Relaxed structures from a DFT study of one Cs atom on free-standing pristine monolayer 1H-MoTe2

They can include metastable forms and reference structures, such as a clean host or a free molecule. Learned potentials proposed many of the starting structures, and made any amorphous part.

A slab (CsMo21Te42, net moment 1 μB), relaxed in r2SCAN+rVV10:
64
Lattice="15.928 3.0653 0 -10.6187 12.2614 0 0 0 18" pbc="T T F"
Te 1.775 1.028 5.665
Te 5.316 1.022 5.659
Te -3.546 4.095 5.661
Te -0.003 4.094 5.66
Te 3.542 4.094 5.661
Te 7.078 4.089 5.661
Te 10.61 4.088 5.659
Te 14.15 4.093 5.666
Te -5.312 7.155 5.664
Te -1.773 7.155 5.664
Te 1.767 7.152 5.662
Te 5.309 7.153 5.662
Te 8.847 7.154 5.66
Te -7.074 10.216 5.661
Te -3.539 10.22 5.664
Te -0.001 10.216 5.665
Te 3.535 10.209 5.658
Te 7.08 10.212 5.657
Te -1.77 13.284 5.663
Te 1.762 13.279 5.662
Te 5.308 13.276 5.669
Mo 7.079 2.046 7.457
Mo 10.615 2.047 7.457
Mo -0.001 2.058 7.453
Mo 3.557 2.054 7.453
Mo -1.772 5.111 7.458
Mo 1.767 5.11 7.457
Mo 5.311 5.112 7.456
Mo 8.845 5.112 7.456
Mo 12.368 5.12 7.453
Mo -3.542 8.177 7.458
Mo -0.001 8.173 7.458
Mo 3.537 8.171 7.457
Mo 7.08 8.174 7.456
Mo 10.613 8.178 7.456
Mo -8.837 11.237 7.452
Mo -5.308 11.243 7.458
Mo -1.77 11.24 7.458
Mo 1.772 11.234 7.457
Mo 5.308 11.214 7.453
Mo 8.842 11.238 7.457
Mo 3.525 14.301 7.452
Te 1.785 1.034 9.221
Te 5.318 1.024 9.25
Te -3.548 4.096 9.248
Te 3.545 4.096 9.247
Te 7.078 4.09 9.249
Te 10.607 4.09 9.249
Te 14.139 4.098 9.22
Te -5.313 7.155 9.248
Te -1.773 7.155 9.249
Te 5.31 7.152 9.248
Te 8.847 7.153 9.249
Te -7.074 10.216 9.248
Te -3.539 10.22 9.25
Te -0.001 10.215 9.249
Te -1.771 13.284 9.249
Te 1.762 13.279 9.248
Te 5.308 13.264 9.216
Te -0.003 4.094 9.25
Te 1.767 7.152 9.25
Te 3.536 10.207 9.25
Te 7.08 10.209 9.251
Cs 5.302 15.317 12.343

A slab (CsMo21Te42, net moment 1 μB), relaxed in r2SCAN+rVV10:
64
Lattice="15.928 3.0653 0 -10.6187 12.2614 0 0 0 18" pbc="T T F"
Te 1.952 0.779 5.611
Te -0.136 4.321 5.618
Te 1.742 7.321 5.641
Te -1.805 7.242 5.73
Te -7 10.1 5.73
Te -5.164 13.189 5.65
Te 3.362 3.992 5.779
Te 7.026 4.059 5.762
Te -5.309 7.087 5.796
Te 5.251 7.119 5.769
Te 8.803 7.105 5.808
Te 12.337 7.079 5.815
Te -3.514 10.204 5.759
Te 7.052 10.192 5.791
Te -0.006 10.296 5.773
Te 3.527 10.256 5.798
Te -1.725 13.319 5.814
Te 5.244 13.312 5.828
Te 1.807 13.37 5.843
Te 10.653 4.096 5.868
Te 14.55 4.321 6.349
Mo 1.269 2.76 7.341
Mo 3.729 1.761 7.48
Mo 5.218 5.048 7.529
Mo -1.919 5.242 7.542
Mo 1.592 5.405 7.478
Mo -0.001 8.229 7.546
Mo -8.758 11.049 7.538
Mo 7.049 2.023 7.57
Mo 8.764 5.053 7.6
Mo 7.017 8.141 7.579
Mo 10.579 8.129 7.605
Mo -3.541 8.192 7.572
Mo 3.479 8.17 7.559
Mo -5.276 11.213 7.55
Mo 5.308 11.237 7.599
Mo 8.855 11.188 7.581
Mo -1.79 11.255 7.581
Mo 1.749 11.275 7.597
Mo 10.637 2.052 7.653
Mo 12.325 5.136 7.733
Mo 3.515 14.27 7.74
Te 1.739 0.887 9.217
Te 3.303 3.962 9.151
Te -0.148 4.075 9.208
Te 5.225 7.082 9.338
Te -3.578 4.135 9.432
Te 6.958 4.057 9.368
Te -5.31 7.124 9.374
Te 8.781 7.112 9.379
Te -1.775 7.216 9.373
Te 1.716 7.235 9.41
Te -7.012 10.148 9.382
Te -3.539 10.207 9.377
Te -0.026 10.244 9.373
Te 3.522 10.211 9.368
Te 7.067 10.173 9.379
Te -5.263 13.206 9.416
Te -1.796 13.288 9.389
Te 5.351 13.255 9.42
Te 10.524 4.088 9.46
Te 1.729 13.248 9.483
Te 13.955 3.99 9.702
Cs 0.172 2.14 12.389

A slab (CsMo21Te42, net moment 1 μB), relaxed in r2SCAN+rVV10:
64
Lattice="15.928 3.0653 0 -10.6187 12.2614 0 0 0 18" pbc="T T F"
Te 13.448 3.701 6.711
Te -1.767 7.204 7.144
Te 1.831 7.407 7.101
Te -5.123 13.178 7.093
Te 2.071 0.934 7.173
Te 10.34 3.999 7.173
Te 6.976 4.068 7.175
Te 0.084 4.413 7.175
Te -5.284 7.06 7.217
Te 8.826 7.15 7.199
Te 5.32 7.194 7.208
Te -6.992 10.146 7.162
Te -3.544 10.143 7.189
Te -0.068 10.2 7.184
Te 3.575 10.304 7.187
Te 7.074 10.272 7.221
Te 1.581 13.114 7.155
Te -1.821 13.212 7.17
Te 3.503 4.081 7.255
Te 12.447 7.004 7.267
Te 5.237 13.437 7.271
Cs -0.652 1.684 9.001
Mo 3.935 1.851 8.998
Mo 7.093 2.011 8.998
Mo 1.608 2.985 8.998
Mo 12.111 4.831 8.999
Mo 5.288 5.131 8.998
Mo 8.665 5.095 8.999
Mo -1.795 5.273 8.998
Mo 1.822 5.574 8.998
Mo -3.51 8.129 8.998
Mo 10.633 8.077 8.999
Mo -7.025 8.157 8.998
Mo -0.005 8.198 8.998
Mo 7.081 8.21 8.999
Mo 3.576 8.281 8.999
Mo -8.688 11.144 8.998
Mo 1.701 11.145 8.999
Mo -5.257 11.208 8.998
Mo -1.828 11.205 8.998
Mo 5.291 11.331 8.999
Mo -0.123 14.209 8.999
Mo 3.169 14.227 8.999
Te 3.503 4.081 10.741
Te 12.448 7.003 10.731
Te 5.237 13.438 10.727
Te 2.072 0.934 10.823
Te 10.339 3.999 10.825
Te 6.975 4.067 10.822
Te 0.084 4.414 10.822
Te -5.284 7.06 10.78
Te 8.826 7.15 10.799
Te 5.32 7.194 10.789
Te -6.992 10.146 10.835
Te -3.545 10.143 10.808
Te -0.068 10.199 10.813
Te 3.575 10.304 10.811
Te 7.074 10.272 10.777
Te 1.58 13.113 10.843
Te -1.822 13.211 10.827
Te -1.768 7.204 10.852
Te 1.831 7.406 10.896
Te -5.123 13.178 10.904
Te 13.446 3.7 11.289

A slab (CsMo21Te42, net moment 1 μB), relaxed in r2SCAN+rVV10:
64
Lattice="15.928 3.0653 0 -10.6187 12.2614 0 0 0 18" pbc="T T F"
Cs 3.543 14.31 5.67
Te 1.784 1.032 8.735
Te 5.319 1.026 8.738
Te -3.538 4.101 8.742
Te 0.011 4.101 8.74
Te 3.548 4.095 8.738
Te 7.083 4.092 8.738
Te 10.617 4.096 8.736
Te -5.303 7.16 8.743
Te -1.765 7.156 8.743
Te 1.775 7.156 8.738
Te 5.318 7.155 8.738
Te 8.856 7.16 8.738
Te -7.061 10.224 8.742
Te -3.53 10.222 8.743
Te 0.002 10.214 8.742
Te 3.548 10.214 8.736
Te 7.092 10.216 8.74
Te -1.772 13.287 8.74
Te 14.165 4.119 8.767
Te 1.754 13.275 8.767
Te 5.34 13.276 8.767
Mo 3.55 2.049 10.529
Mo 7.083 2.048 10.531
Mo 0.026 2.06 10.533
Mo 10.607 2.059 10.534
Mo -1.762 5.112 10.534
Mo 1.778 5.117 10.531
Mo 5.316 5.114 10.529
Mo 8.854 5.116 10.529
Mo 12.375 5.123 10.534
Mo -7.075 8.18 10.534
Mo -3.532 8.179 10.535
Mo 0.006 8.175 10.534
Mo 3.546 8.177 10.529
Mo 7.088 8.177 10.531
Mo 10.622 8.182 10.534
Mo -5.298 11.246 10.534
Mo -1.761 11.247 10.534
Mo 1.779 11.223 10.534
Mo 5.317 11.224 10.533
Mo -8.824 11.258 10.534
Mo 3.546 14.31 10.526
Te 1.785 1.033 12.33
Te 5.316 1.029 12.327
Te -3.537 4.096 12.329
Te 0.011 4.097 12.329
Te 3.549 4.093 12.323
Te 7.084 4.094 12.324
Te 10.617 4.096 12.33
Te 14.165 4.097 12.315
Te -5.304 7.159 12.328
Te -1.763 7.156 12.328
Te 1.779 7.157 12.327
Te 5.316 7.155 12.324
Te 8.854 7.157 12.327
Te -7.066 10.225 12.328
Te -3.53 10.224 12.328
Te 0.006 10.217 12.329
Te 3.548 10.213 12.33
Te 7.088 10.217 12.329
Te -1.769 13.29 12.329
Te 1.773 13.286 12.315
Te 5.321 13.286 12.315
